Relaxed point defects in Mg8ZnN6 (P63/mcm)

Each is one defect in a periodic cell, named by the atoms that it adds and removes. Nearby atoms may have rearranged, and its site needn't be the most stable one. Unless it was free, the lattice is the bulk crystal's, which may come from another functional.

N in place of one Zn atom (Mg48N37Zn5, charge -1), loosely relaxed in r2SCAN:
90
Lattice="8.9121 5.1454 0 0 10.2908 0 0 0 12.1677" pbc="T T T"
N 2.984 5.166 0.004
N 5.971 6.865 0.047
N 2.964 8.602 0.025
N 5.941 10.29 0.01
Mg 8.026 6.819 0.92
Mg 1.894 10.343 0.922
Mg 2.012 3.499 0.955
Mg 4.948 5.135 0.96
Mg 1.987 6.861 0.958
Mg 4.954 8.593 0.988
Mg 7.893 10.259 0.954
Mg 4.958 11.977 0.96
Mg 8.159 14.144 1.446
N 0.057 0.098 3.049
Mg 2.841 1.736 3.025
N 2.037 3.529 3.041
N 4.985 5.143 3.043
Zn 3.022 5.235 3.042
N 8.218 6.618 3.041
Mg 6.054 6.828 3.019
N 1.959 6.891 3.041
N 4.929 8.537 3.042
N 7.876 10.063 3.036
Zn 5.935 10.278 3.039
N 1.623 10.43 3.043
Mg 8.889 11.79 3.008
N 4.778 11.851 3.043
N 7.612 13.187 3.048
Mg 0.082 3.327 3.071
Mg 2.888 8.658 3.064
Mg 5.764 13.593 3.065
Mg 8.151 14.111 4.671
Mg 2.024 3.493 5.127
Mg 4.95 5.151 5.127
Mg 1.969 6.854 5.123
Mg 4.965 8.59 5.096
Mg 7.893 10.286 5.12
Mg 4.945 11.966 5.124
Mg 8.008 6.802 5.161
Mg 1.887 10.356 5.162
N 2.959 8.602 6.037
N 2.955 1.73 6.112
N 0.019 3.419 6.089
N 5.872 3.457 6.107
N 2.981 5.166 6.079
N 0.058 6.817 6.13
N 5.967 6.869 6.06
N 5.942 10.294 6.075
N 0.012 0.024 6.165
Mg 6.967 5.067 7.042
Mg 3.943 6.846 7.043
Mg 0.917 8.575 7.043
Mg 6.919 8.61 7.049
Mg 3.992 10.281 7.05
Mg 6.977 12.093 6.979
Mg 0.987 1.722 7.087
Mg 3.956 3.469 7.06
Mg 1.022 5.145 7.056
Zn 0.002 0.002 9.124
N 0.987 1.709 9.126
N 3.934 3.444 9.126
N 1.018 5.128 9.125
N 6.946 5.13 9.128
Zn 2.976 5.152 9.124
Mg 0.008 6.839 9.108
Mg 5.957 6.847 9.104
N 3.96 6.857 9.125
N 0.972 8.579 9.128
N 6.915 8.591 9.124
N 3.986 10.284 9.125
Zn 5.968 10.335 9.127
Mg 2.978 12.001 9.105
N 6.939 12.019 9.131
Mg 5.92 3.426 9.152
Mg 2.953 8.583 9.151
Mg 8.905 8.58 9.151
Mg 0.998 1.712 11.165
Mg 3.942 3.46 11.195
Mg 6.971 5.078 11.213
Mg 1.029 5.156 11.192
Mg 3.959 6.838 11.208
Mg 0.905 8.567 11.215
Mg 6.906 8.598 11.199
Mg 3.998 10.296 11.2
Mg 6.988 12.089 11.285
N 0.016 0.023 12.095
N 0.02 3.42 12.133
N 5.869 3.46 12.121
N 0.064 6.807 12.145
N 2.954 1.726 12.156

Mg in place of one N atom (Mg49N35Zn6, charge +1), loosely relaxed in r2SCAN:
90
Lattice="8.9121 5.1454 0 0 10.2908 0 0 0 12.1677" pbc="T T T"
N 3.026 5.148 0.034
N 5.975 10.33 0.006
N 3.025 12.032 0.011
N 0.043 6.86 0.134
N 5.968 6.891 0.242
Mg 2.051 10.187 0.695
Mg 4.953 5.014 0.947
Mg 8.101 6.893 0.892
Mg 4.796 8.804 0.92
Mg 7.945 13.743 0.917
Mg 2.003 3.465 0.957
Mg 2.124 6.941 0.956
Mg 7.946 10.221 0.96
Mg 5.032 12.046 0.993
Mg 5.858 7.106 2.613
Zn 7.063 5.118 2.881
Mg 0.073 6.853 2.866
Mg 2.918 11.846 2.89
N 2.065 3.404 3.031
Zn 2.986 5.145 3.046
N 5.102 5.153 3.044
N 7.982 6.789 3.007
N 4.888 8.708 3.029
Zn 6.018 10.302 3.044
N 7.972 10.284 3.039
N 2.075 6.893 3.05
Mg 0.566 10.3 3.075
N 4.898 11.904 3.076
N 8 13.773 3.083
Mg 0.064 3.416 3.247
Mg 2.906 8.753 3.171
Mg 5.861 13.502 3.558
Mg 2.125 3.344 5.125
Mg 4.961 5.299 5.135
Mg 2.011 6.84 5.126
Mg 5.016 8.557 5.106
Mg 7.938 10.357 5.122
Mg 7.917 6.795 5.151
Mg 4.796 11.779 5.179
Mg 8.115 13.712 5.189
Mg 2.045 10.391 5.411
N 5.969 13.692 5.836
N 0.034 3.419 5.927
N 3.026 5.142 6.043
N 3.023 8.559 6.099
N 5.976 10.256 6.091
N 0.047 6.848 6.178
N 5.984 6.857 6.191
N 0.013 10.284 6.174
N 3.022 12.012 6.405
Mg 4.075 3.508 7.046
Mg 1.08 5.06 7.042
Mg 6.866 12.002 7.033
Mg 0.882 1.773 7.107
Mg 6.992 5.066 7.08
Mg 3.911 6.87 7.108
Mg 1.093 8.588 7.121
Mg 7.006 8.63 7.058
Mg 4.093 10.111 7.155
Mg 3.011 12.008 8.822
Mg 0.029 6.838 8.942
Mg 5.983 6.855 8.951
N 1.01 1.717 9.121
N 4.009 3.444 9.1
N 1.05 5.138 9.126
Zn 3.02 5.139 9.122
N 6.977 5.141 9.135
N 4.004 6.834 9.149
N 1.016 8.559 9.133
N 6.958 8.579 9.137
Zn 0.047 10.283 9.128
N 4.028 10.291 9.132
Zn 5.998 10.289 9.12
N 6.96 11.995 9.108
Mg 0.026 3.444 9.328
Mg 5.984 13.72 9.318
Mg 3.018 8.572 9.425
Mg 1.101 1.688 11.137
Mg 3.911 3.416 11.146
Mg 0.909 8.517 11.145
Mg 4.089 10.471 11.11
Mg 1.084 5.225 11.206
Mg 6.999 5.213 11.191
Mg 4.071 6.782 11.201
Mg 6.853 8.583 11.216
Mg 7.001 11.935 11.187
N 3.029 8.568 11.848
N 0.046 3.441 12.054
N 0.025 10.295 12.093
N 5.988 13.723 12.052

Mg in place of one N atom (Mg49N35Zn6, charge +3), relaxed in r2SCAN:
90
Lattice="8.9121 5.1454 0 0 10.2908 0 0 0 12.1677" pbc="T T T"
N 3.017 5.144 0.031
N 0.049 10.285 0.033
N 0.04 6.863 0.146
N 5.97 6.89 0.248
N 3.01 11.999 0.186
Mg 2.033 10.183 0.724
Mg 4.948 5.01 0.939
Mg 8.089 6.908 0.914
Mg 4.832 8.796 0.922
Mg 7.909 13.736 0.922
Mg 1.948 3.527 0.959
Mg 2.116 6.9 0.959
Mg 7.941 10.215 0.957
Mg 5.114 12.04 0.99
Mg 5.845 7.103 2.586
Mg 2.984 11.986 2.719
Mg 0.046 6.854 2.832
Zn 7.018 5.133 2.942
N 2.036 3.42 3.042
Zn 2.992 5.146 3.032
N 5.078 5.154 3.038
N 7.966 6.796 3.022
N 2.039 6.876 3.042
N 4.902 8.714 3.023
Zn 6.034 10.298 3.043
N 7.969 10.289 3.04
N 4.905 11.888 3.077
N 7.983 13.782 3.063
Mg 0.459 10.303 3.158
Mg 0.042 3.428 3.262
Mg 2.979 8.605 3.341
Mg 5.838 13.503 3.541
Mg 2.128 3.393 5.121
Mg 4.956 5.3 5.136
Mg 1.961 6.765 5.121
Mg 7.871 6.846 5.149
Mg 5.101 8.555 5.103
Mg 7.94 10.364 5.126
Mg 4.834 11.789 5.174
Mg 8.08 13.661 5.166
Mg 2.097 10.397 5.401
N 5.976 13.694 5.835
N 0.036 3.422 5.923
N 3.025 8.576 5.931
N 3.024 5.145 6.049
N 0.067 10.294 5.978
N 5.986 10.257 6.094
N 0.047 6.85 6.188
N 5.987 6.86 6.203
N 3.018 12.005 6.312
Mg 4.079 3.511 7.045
Mg 0.887 1.781 7.078
Mg 1.073 5.049 7.06
Mg 7.005 5.061 7.05
Mg 3.908 6.871 7.086
Mg 1.095 8.584 7.078
Mg 7.023 8.648 7.083
Mg 4.128 10.1 7.149
Mg 6.867 11.996 7.05
Mg 3.01 11.998 8.818
Mg 0.033 6.842 8.922
Mg 5.985 6.853 8.934
N 1.017 1.708 9.118
N 3.998 3.432 9.111
N 1.051 5.139 9.125
Zn 3.02 5.141 9.13
N 6.998 5.139 9.123
N 3.998 6.848 9.143
N 1.022 8.57 9.115
N 6.96 8.575 9.144
Zn 0.058 10.285 9.13
N 4.025 10.29 9.14
Zn 6.007 10.288 9.145
N 6.963 11.996 9.111
Mg 0.03 3.441 9.336
Mg 5.983 13.72 9.323
Mg 3.011 8.581 9.412
Mg 4.091 10.471 11.135
Mg 1.092 1.69 11.159
Mg 3.905 3.408 11.172
Mg 1.07 5.235 11.188
Mg 7.004 5.219 11.197
Mg 4.072 6.785 11.21
Mg 0.899 8.508 11.156
Mg 6.863 8.574 11.209
Mg 7.022 11.929 11.174
N 3.001 8.584 11.969
N 0.044 3.436 12.053
N 5.989 13.722 12.052
N 5.981 10.324 12.165

Mg in place of one N atom (Mg49N35Zn6, charge -1), relaxed in r2SCAN:
90
Lattice="8.9121 5.1454 0 0 10.2908 0 0 0 12.1677" pbc="T T T"
N 3.018 5.145 0.043
N 0.051 6.842 0.006
N 6.002 10.287 0.032
N 0.049 3.448 0.058
Mg 1.972 10.318 0.685
Mg 5.043 5.161 0.923
Mg 7.972 6.814 0.876
Mg 5.012 8.542 0.934
Mg 4.988 12.021 0.922
Mg 7.982 13.757 0.872
Mg 2.071 3.412 0.978
Mg 2.048 6.864 0.983
Mg 7.951 10.309 0.982
Zn 7.041 5.153 2.367
Mg 0.046 3.407 3.009
N 4.912 8.647 3.033
Mg 2.907 8.764 2.95
Zn 5.989 10.284 3.006
Mg 2.897 11.817 2.996
N 4.904 11.925 3.024
N 2.057 3.4 3.066
Zn 3.022 5.15 3.062
N 5.037 5.147 3.124
Mg 0.046 6.882 3.078
N 2.056 6.899 3.063
Mg 0.462 10.298 3.129
N 7.96 10.292 3.06
N 7.989 13.784 3.134
N 7.997 6.803 3.153
Mg 5.924 7.021 3.416
Mg 5.91 13.561 3.363
Mg 2.056 3.402 5.144
Mg 2.075 6.915 5.146
Mg 4.836 8.726 5.144
Mg 7.935 10.274 5.136
Mg 4.863 11.871 5.133
Mg 4.931 5.133 5.166
Mg 8.052 6.839 5.197
Mg 8.028 13.77 5.181
Mg 2.106 10.261 5.392
N 5.959 6.888 5.914
N 5.96 13.688 5.931
N 0.046 3.433 6.147
N 3.022 5.144 6.093
N 0.038 6.861 6.079
N 5.96 10.293 6.099
N 0.035 10.293 6.168
N 3.027 12.008 6.288
N 3.033 8.571 6.382
Mg 1.083 5.162 7.045
Mg 6.892 8.564 7.038
Mg 6.919 12.007 7.032
Mg 1.018 1.694 7.126
Mg 4.017 3.437 7.091
Mg 6.985 5.158 7.101
Mg 4.045 6.817 7.091
Mg 0.964 8.572 7.123
Mg 4.097 10.322 7.182
Mg 0.026 3.446 9.02
Mg 3.014 8.56 8.996
N 1.019 1.733 9.123
N 4.002 3.448 9.115
N 1.048 5.139 9.132
Zn 3.017 5.136 9.102
N 6.968 5.144 9.112
Mg 0.027 6.837 9.106
N 3.994 6.825 9.119
N 1.017 8.547 9.12
N 6.962 8.587 9.093
Zn 6.001 10.284 9.117
N 6.961 11.983 9.09
N 4.035 10.28 9.174
Mg 3.017 12.008 9.157
Zn 0.043 10.287 9.263
Mg 5.984 13.716 9.313
Mg 5.978 6.865 9.368
Mg 1.011 1.778 11.135
Mg 1.057 8.532 11.135
Mg 3.966 3.464 11.166
Mg 1.071 5.127 11.207
Mg 7.009 5.135 11.198
Mg 3.934 6.851 11.163
Mg 6.982 8.656 11.175
Mg 4.078 10.254 11.181
Mg 6.955 11.932 11.177
N 0.113 10.292 11.831
N 5.948 6.946 11.865
N 5.953 13.643 11.91
N 3.026 12.035 12.031
N 3.024 8.547 12.119

Mg in place of one N atom (Mg49N35Zn6, charge -3), loosely relaxed in r2SCAN:
90
Lattice="8.9121 5.1454 0 0 10.2908 0 0 0 12.1677" pbc="T T T"
N 5.839 3.391 0.043
N 0.005 3.575 0.006
N 2.972 5.149 0.008
N 5.86 6.904 0.022
Mg 0 10.29 0.001
Mg 1.99 3.456 1.01
Mg 4.917 5.153 1.012
Mg 1.992 6.841 1.016
Mg 7.837 7.129 1.038
Mg 4.955 8.582 0.964
Mg 2.247 10.273 1.043
Mg 7.915 10.29 0.965
Mg 4.961 11.979 0.959
Mg 7.853 13.444 1.029
Zn 0.021 10.301 2.601
Mg 5.939 3.433 3.045
Zn 5.942 10.288 3.033
N 4.963 11.993 3.044
Mg 2.977 1.723 3.1
Mg 0.012 3.441 3.127
N 1.998 3.452 3.085
Zn 2.975 5.146 3.093
N 4.932 5.146 3.088
Mg 0.008 6.849 3.147
N 1.992 6.838 3.09
Mg 5.938 6.855 3.081
N 7.902 6.904 3.113
Mg 2.978 8.559 3.135
N 4.963 8.587 3.052
N 2.045 10.287 3.111
N 7.909 10.29 3.058
N 7.905 13.682 3.102
Mg 1.994 3.436 5.144
Mg 4.946 5.135 5.145
Mg 1.992 6.843 5.148
Mg 7.958 6.796 5.106
Mg 4.976 8.604 5.116
Mg 1.903 10.296 5.094
Mg 7.88 10.289 5.12
Mg 4.977 11.987 5.106
Mg 7.949 13.796 5.094
N 2.976 1.717 6.07
N 0.001 3.436 6.09
N 2.972 5.141 6.09
N 5.937 6.863 6.099
N 2.976 8.569 6.067
N 0 10.289 6.083
N 5.941 10.292 6.078
N 8.911 11.996 6.074
N 5.937 13.715 6.098
Mg 1.031 5.143 7.047
Mg 6.922 8.589 7.02
Mg 3.967 10.297 7.022
Mg 6.92 11.996 7.023
Mg 0.963 1.638 7.073
Mg 3.937 3.445 7.062
Mg 7.01 5.137 7.073
Mg 3.938 6.829 7.051
Mg 0.954 8.637 7.062
Mg 5.935 6.873 9.033
Mg 8.905 8.584 9.025
Mg 8.901 11.993 9.045
N 1.008 1.752 9.065
N 3.95 3.44 9.123
N 1.004 5.143 9.108
Zn 2.97 5.145 9.133
N 6.868 5.146 9.056
N 3.951 6.845 9.115
N 1.011 8.529 9.055
Mg 2.975 8.577 9.086
N 6.92 8.595 9.077
N 3.981 10.286 9.079
Zn 5.938 10.288 9.073
Mg 2.974 12 9.121
N 6.915 11.981 9.082
Mg 5.936 13.71 9.066
Zn 8.891 5.133 9.568
Mg 1.061 1.988 11.138
Mg 6.666 5.159 11.124
Mg 1.076 8.307 11.13
Mg 3.952 3.454 11.208
Mg 0.999 5.143 11.201
Mg 3.958 6.85 11.203
Mg 6.919 8.592 11.151
Mg 3.997 10.28 11.155
Mg 6.922 11.977 11.157
N 3.053 8.529 12.145
N 3.074 12.042 12.125
N 5.94 10.283 12.159
N 8.908 11.858 12.158

Mg in place of one N atom (Mg49N35Zn6, charge +2, atomic moments summing to 0.3 μB), relaxed in r2SCAN:
90
Lattice="8.9121 5.1454 0 0 10.2908 0 0 0 12.1677" pbc="T T T"
N 3.024 5.146 0.034
N 5.98 10.327 0.001
N 0.041 6.863 0.15
N 3.019 12.015 0.089
N 5.97 6.89 0.247
Mg 2.046 10.18 0.695
Mg 4.953 5.008 0.945
Mg 8.095 6.9 0.902
Mg 4.814 8.801 0.917
Mg 7.92 13.746 0.922
Mg 1.981 3.494 0.959
Mg 2.125 6.921 0.957
Mg 7.943 10.216 0.96
Mg 5.069 12.043 0.99
Mg 5.852 7.102 2.585
Mg 0.062 6.854 2.837
Mg 2.944 11.903 2.813
N 2.054 3.41 3.037
Zn 2.987 5.147 3.041
Zn 7.045 5.13 2.961
N 5.093 5.151 3.041
N 7.979 6.795 3.013
N 2.06 6.888 3.048
N 4.895 8.709 3.023
Zn 6.028 10.297 3.044
N 7.972 10.288 3.04
Mg 0.527 10.3 3.077
N 4.899 11.891 3.074
N 7.994 13.778 3.072
Mg 2.938 8.693 3.247
Mg 0.055 3.424 3.258
Mg 5.849 13.496 3.547
Mg 2.128 3.368 5.125
Mg 4.958 5.298 5.137
Mg 1.988 6.807 5.124
Mg 5.056 8.551 5.102
Mg 7.94 10.363 5.123
Mg 7.898 6.821 5.154
Mg 4.811 11.782 5.176
Mg 8.099 13.688 5.179
Mg 2.058 10.401 5.408
N 5.971 13.691 5.835
N 0.035 3.421 5.925
N 3.025 5.144 6.045
N 3.021 8.569 6.018
N 0.031 10.288 6.102
N 5.979 10.255 6.09
N 0.048 6.85 6.189
N 5.985 6.859 6.199
N 3.019 12.009 6.367
Mg 4.078 3.509 7.046
Mg 6.862 11.999 7.04
Mg 0.88 1.778 7.1
Mg 1.078 5.053 7.051
Mg 7.002 5.062 7.067
Mg 3.905 6.874 7.097
Mg 1.095 8.592 7.105
Mg 7.013 8.64 7.069
Mg 4.104 10.102 7.149
Mg 3.012 12.003 8.811
Mg 0.031 6.84 8.92
Mg 5.983 6.854 8.936
N 1.015 1.714 9.123
N 4.004 3.438 9.106
N 1.051 5.139 9.126
Zn 3.021 5.14 9.127
N 6.987 5.14 9.13
N 4.001 6.841 9.146
N 1.018 8.564 9.127
N 6.959 8.577 9.14
Zn 0.054 10.285 9.13
N 4.026 10.289 9.133
Zn 6.002 10.288 9.13
N 6.961 11.995 9.109
Mg 0.029 3.443 9.339
Mg 5.983 13.721 9.322
Mg 3.014 8.576 9.432
Mg 1.099 1.689 11.148
Mg 0.895 8.509 11.149
Mg 4.095 10.475 11.117
Mg 3.906 3.41 11.157
Mg 1.078 5.232 11.199
Mg 7.002 5.219 11.192
Mg 4.074 6.78 11.205
Mg 6.857 8.578 11.211
Mg 7.014 11.932 11.181
N 3.018 8.573 11.894
N 0.046 3.439 12.054
N 0.034 10.29 12.144
N 5.988 13.722 12.053

Mg in place of one N atom (Mg49N35Zn6, charge -2, atomic moments summing to 0.4 μB), loosely relaxed in r2SCAN:
90
Lattice="8.9121 5.1454 0 0 10.2908 0 0 0 12.1677" pbc="T T T"
N 5.858 3.386 0.008
N 0 3.52 0.005
N 2.971 5.143 0.012
N 5.861 6.904 0.01
Mg 0 10.29 0
Mg 2.004 3.465 1.026
Mg 4.914 5.148 1.024
Mg 2.008 6.83 1.029
Mg 7.781 7.106 1.036
Mg 4.958 8.587 0.966
Mg 2.258 10.277 1.048
Mg 7.912 10.291 0.964
Mg 4.959 11.991 0.966
Mg 7.796 13.474 1.051
Zn 0.013 10.273 2.608
N 4.964 8.588 3.048
Zn 5.943 10.29 3.038
N 7.911 10.288 3.047
N 4.961 11.994 3.049
Mg 2.976 1.725 3.137
Mg 0.011 3.434 3.124
Mg 5.93 3.435 3.11
N 1.995 3.45 3.089
Zn 2.973 5.145 3.121
N 4.928 5.145 3.093
Mg 0.012 6.847 3.142
N 1.995 6.839 3.094
Mg 5.934 6.852 3.109
N 7.909 6.888 3.087
Mg 2.977 8.561 3.136
N 2.033 10.29 3.103
N 7.9 13.676 3.105
Mg 7.963 6.788 5.093
Mg 4.976 8.601 5.116
Mg 1.902 10.29 5.096
Mg 7.886 10.284 5.115
Mg 4.974 11.978 5.117
Mg 7.96 13.788 5.102
Mg 1.986 3.443 5.15
Mg 4.94 5.147 5.153
Mg 1.987 6.852 5.154
N 2.974 1.716 6.077
N 0 3.433 6.083
N 2.968 5.144 6.091
N 0.001 6.854 6.082
N 5.941 6.86 6.089
N 2.972 8.572 6.078
N 0 10.289 6.084
N 5.945 10.289 6.077
N 5.939 13.717 6.091
Mg 6.927 8.58 7.013
Mg 3.973 10.286 7.015
Mg 6.928 11.99 7.016
Mg 0.953 1.645 7.066
Mg 3.939 3.455 7.05
Mg 1.026 5.148 7.052
Mg 7.011 5.143 7.071
Mg 3.937 6.832 7.05
Mg 0.95 8.644 7.074
Mg 5.935 6.872 9.031
Mg 8.9 8.586 9.028
Zn 5.94 10.288 9.046
Mg 8.902 11.999 9.046
Mg 5.937 13.708 9.028
N 1.013 1.757 9.063
N 3.952 3.439 9.118
N 1.002 5.145 9.12
Zn 2.97 5.143 9.129
N 6.88 5.143 9.064
N 3.949 6.845 9.119
N 1.004 8.545 9.08
Mg 2.979 8.581 9.058
N 6.918 8.594 9.073
N 3.985 10.288 9.075
Mg 2.983 11.998 9.057
N 6.918 11.983 9.078
Zn 8.899 5.16 9.56
Mg 1.117 1.958 11.117
Mg 6.655 5.155 11.12
Mg 1.132 8.328 11.132
Mg 6.905 8.603 11.138
Mg 3.998 10.285 11.143
Mg 6.908 11.968 11.141
Mg 3.954 3.441 11.201
Mg 1.001 5.142 11.204
Mg 3.955 6.846 11.2
N 0.001 6.768 12.161
N 3.051 8.529 12.157
N 5.942 10.289 12.155
N 3.055 12.046 12.159

Zn in place of one N atom (Mg48N35Zn7, charge +1), loosely relaxed in r2SCAN:
90
Lattice="8.9121 5.1454 0 0 10.2908 0 0 0 12.1677" pbc="T T T"
N 2.958 5.157 0.021
N 5.927 10.285 0.011
N 5.929 6.85 0.178
N 2.953 11.984 0.159
N 8.884 11.978 0.159
Mg 1.982 10.126 0.646
Mg 8.042 6.844 0.944
Mg 2.094 6.973 0.933
Mg 7.849 10.126 0.942
Mg 7.883 13.877 0.938
Mg 1.895 3.521 0.959
Mg 4.903 5.045 0.96
Mg 4.83 8.659 0.955
Mg 5.025 12.031 0.965
Zn 1.126 8.834 2.542
Mg 5.95 6.85 2.733
Mg 8.81 11.879 2.713
Mg 2.908 1.698 2.792
N 1.974 3.46 3.027
Zn 2.971 5.151 3.036
N 4.933 5.156 3.036
N 7.906 6.901 3.04
N 5.019 8.583 3.047
N 7.856 10.24 3.04
Zn 5.913 10.319 3.018
N 4.906 12.001 3.048
N 8.038 13.759 3.044
N 1.903 6.899 3.104
Mg 8.908 8.593 3.279
Mg 5.975 13.731 3.258
Zn 0.265 0.424 3.371
Mg 3.191 8.386 3.611
Mg 2.08 3.381 5.117
Mg 4.924 5.246 5.105
Mg 5.236 8.575 5.137
Mg 7.887 10.399 5.121
Mg 4.873 11.954 5.126
Mg 8.055 13.73 5.122
Mg 1.814 6.722 5.163
Mg 7.815 6.842 5.17
Mg 1.956 10.421 5.3
N 2.999 8.576 5.847
N 5.949 3.441 5.91
N 8.903 8.588 5.955
N 2.958 5.141 6.066
N 5.971 10.307 6.094
N 8.892 5.158 6.151
N 5.954 6.876 6.237
N 8.901 12.007 6.239
N 2.986 1.725 6.29
Mg 3.858 6.893 7.029
Mg 0.845 1.767 7.102
Mg 4.026 3.521 7.066
Mg 1.024 5.013 7.089
Mg 6.957 5.041 7.068
Mg 1.035 8.632 7.088
Mg 7.039 8.691 7.113
Mg 4.048 10.177 7.064
Mg 6.835 12.045 7.058
Mg 5.931 6.863 8.853
Mg 2.966 11.997 8.852
Mg 8.905 11.991 8.887
N 0.976 1.718 9.122
N 3.944 3.433 9.13
N 0.997 5.14 9.143
Zn 2.968 5.148 9.112
N 6.915 5.142 9.113
N 3.948 6.841 9.077
N 0.976 8.571 9.102
N 6.918 8.579 9.144
N 3.983 10.286 9.089
Zn 5.951 10.296 9.118
N 6.922 11.997 9.132
Zn 8.898 5.147 9.151
Mg 5.931 3.426 9.342
Mg 2.972 8.572 9.431
Mg 8.901 8.585 9.388
Mg 4.041 6.765 11.148
Mg 0.822 8.496 11.125
Mg 4.072 10.388 11.121
Mg 1.027 1.676 11.155
Mg 3.85 3.416 11.186
Mg 1.014 5.249 11.207
Mg 6.925 5.258 11.16
Mg 6.796 8.523 11.196
Mg 6.988 11.929 11.21
N 3.032 8.558 11.781
N 8.879 5.171 11.999
N 8.903 8.568 12.025
N 5.927 3.431 12.061

Zn in place of one N atom (Mg48N35Zn7, charge +3), relaxed in r2SCAN:
90
Lattice="8.9121 5.1454 0 0 10.2908 0 0 0 12.1677" pbc="T T T"
N 2.973 5.164 0.028
N 5.94 6.869 0.191
N 2.953 11.992 0.243
N 8.907 11.994 0.222
Mg 1.969 10.182 0.764
Mg 2.136 6.93 0.932
Mg 8.044 6.936 0.925
Mg 7.841 10.095 0.941
Mg 5.082 12.023 0.947
Mg 7.824 13.772 0.866
Mg 1.874 3.562 0.952
Mg 4.926 5.039 0.954
Mg 4.848 8.703 0.97
Mg 8.862 11.855 2.595
Mg 2.991 1.792 2.657
Mg 5.91 6.915 2.683
N 1.991 3.47 3.033
Zn 3.004 5.15 3.041
N 4.973 5.179 3.036
N 1.906 7.005 3.045
N 7.876 6.994 3.042
N 5.05 8.634 3.047
Zn 1.104 8.969 2.966
Zn 5.964 10.341 3.027
N 7.897 10.255 3.038
N 4.925 11.984 3.035
N 7.992 13.663 3.022
Zn 8.121 5.226 3.065
Mg 5.889 3.403 3.338
Mg 0.03 3.472 3.335
Mg 3.277 8.34 3.651
Mg 2.117 3.4 5.114
Mg 4.954 5.283 5.116
Mg 5.306 8.581 5.138
Mg 7.903 10.415 5.122
Mg 4.864 11.903 5.117
Mg 1.816 6.723 5.154
Mg 7.865 6.856 5.172
Mg 1.949 10.403 5.227
Mg 8.014 13.637 5.184
N 2.995 8.568 5.824
N 0.024 3.439 5.922
N 5.953 13.718 5.867
N 2.98 5.153 6.039
N 0.006 10.282 6.043
N 5.981 10.303 6.098
N 5.984 6.874 6.244
N 2.973 11.989 6.201
N 8.91 12.001 6.244
Mg 3.874 6.89 7.028
Mg 0.894 1.763 7.083
Mg 4.049 3.519 7.051
Mg 1.04 5.012 7.086
Mg 6.977 5.05 7.057
Mg 1.052 8.634 7.069
Mg 7.07 8.691 7.117
Mg 4.041 10.167 7.055
Mg 6.813 12.013 7.076
Mg 5.949 6.864 8.85
Mg 2.983 11.999 8.882
Mg 8.911 11.995 8.867
Zn 0.004 0.002 9.127
N 0.992 1.707 9.128
N 3.959 3.437 9.12
N 1.009 5.145 9.141
N 6.948 5.145 9.12
Zn 2.977 5.151 9.117
N 3.96 6.85 9.095
N 0.982 8.578 9.106
N 6.934 8.581 9.137
N 3.979 10.28 9.104
Zn 5.949 10.285 9.116
N 6.927 11.989 9.127
Mg 0.004 3.438 9.397
Mg 2.97 8.571 9.357
Mg 5.95 13.72 9.357
Mg 0.867 8.518 11.145
Mg 4.041 10.383 11.146
Mg 1.049 1.667 11.172
Mg 3.861 3.427 11.189
Mg 1.021 5.263 11.196
Mg 6.949 5.268 11.175
Mg 4.054 6.78 11.165
Mg 6.788 8.534 11.169
Mg 6.995 11.886 11.172
N -0.001 3.429 12.007
N 2.972 8.583 11.975
N 5.936 13.714 12.035
N 5.932 10.283 12.16
N 8.907 15.429 12.166

Zn in place of one N atom (Mg48N35Zn7, charge -1, atomic moments summing to 1 μB), relaxed in r2SCAN:
90
Lattice="8.9121 5.1454 0 0 10.2908 0 0 0 12.1677" pbc="T T T"
N 0.001 10.208 0.002
N 3.028 11.972 0.002
Mg 2.214 3.466 1.032
Mg 4.937 5.158 0.965
Mg 7.83 6.646 1.035
Mg 2.003 6.842 1.006
Mg 4.959 8.611 1.007
Mg 1.953 10.285 1.006
Mg 7.774 10.472 1.038
Mg 4.947 11.983 0.963
Mg 7.942 13.729 0.965
Mg 8.906 8.579 2.779
Mg 5.942 3.43 3.027
N 4.943 5.149 3.048
N 4.953 12.001 3.045
N 7.929 13.731 3.048
N 2.026 3.446 3.092
Zn 2.977 5.149 3.095
N 7.908 6.815 3.095
Mg 0.011 6.867 3.102
N 1.996 6.854 3.075
Mg 5.931 6.868 3.109
Mg 2.97 8.577 3.104
N 4.952 8.596 3.076
Zn 0 10.286 3.094
N 1.966 10.285 3.075
Zn 5.935 10.296 3.098
N 7.885 10.333 3.099
Mg 2.969 11.996 3.103
Mg 1.946 3.457 5.106
Mg 4.928 5.138 5.117
Mg 1.989 6.827 5.14
Mg 7.961 6.877 5.109
Mg 4.978 8.602 5.141
Mg 1.947 10.302 5.139
Mg 7.918 10.253 5.11
Mg 4.969 11.99 5.115
Mg 7.928 13.745 5.117
N 0 -0.001 6.083
N 0 3.43 6.082
N 5.941 3.43 6.085
N 2.97 5.144 6.081
N 0 6.862 6.088
N 5.94 6.859 6.083
N 2.971 8.575 6.076
N 5.941 10.29 6.084
N 2.972 12.004 6.08
Mg 3.934 3.452 7.023
Mg 6.965 5.15 7.025
Mg 3.941 6.842 7.047
Mg 0.987 8.598 7.048
Mg 3.983 10.28 7.049
Mg 6.919 11.969 7.025
Mg 0.952 1.728 7.055
Mg 0.995 5.101 7.056
Mg 6.967 8.599 7.058
N 1.005 1.659 9.066
N 3.958 3.443 9.088
Zn 2.976 5.146 9.066
N 6.947 5.132 9.09
N 1.024 5.178 9.069
N 3.958 6.847 9.116
Mg 5.944 6.847 9.058
N 0.984 8.578 9.117
Mg 2.971 8.574 9.142
N 6.886 8.584 9.072
Zn 0 10.28 9.065
N 3.969 10.288 9.12
Zn 5.936 10.291 9.073
Mg 2.98 12.009 9.058
N 6.915 11.993 9.089
Mg 8.901 12.009 9.053
Mg 5.94 13.719 9.065
Mg 0.004 3.426 9.387
Mg 1.077 1.497 11.128
Mg 1.138 5.327 11.128
Mg 6.697 8.603 11.133
Mg 3.951 3.452 11.158
Mg 6.962 5.133 11.158
Mg 3.965 6.837 11.199
Mg 0.968 8.58 11.199
Mg 3.978 10.306 11.202
Mg 6.91 11.979 11.158
Zn 0 3.43 12.166
N 3.045 5.186 12.166
N 5.878 6.825 12.165
N 2.971 8.575 12.162
N 5.872 10.33 12.164
N 8.91 12.075 12.166
N 5.942 13.719 12.166
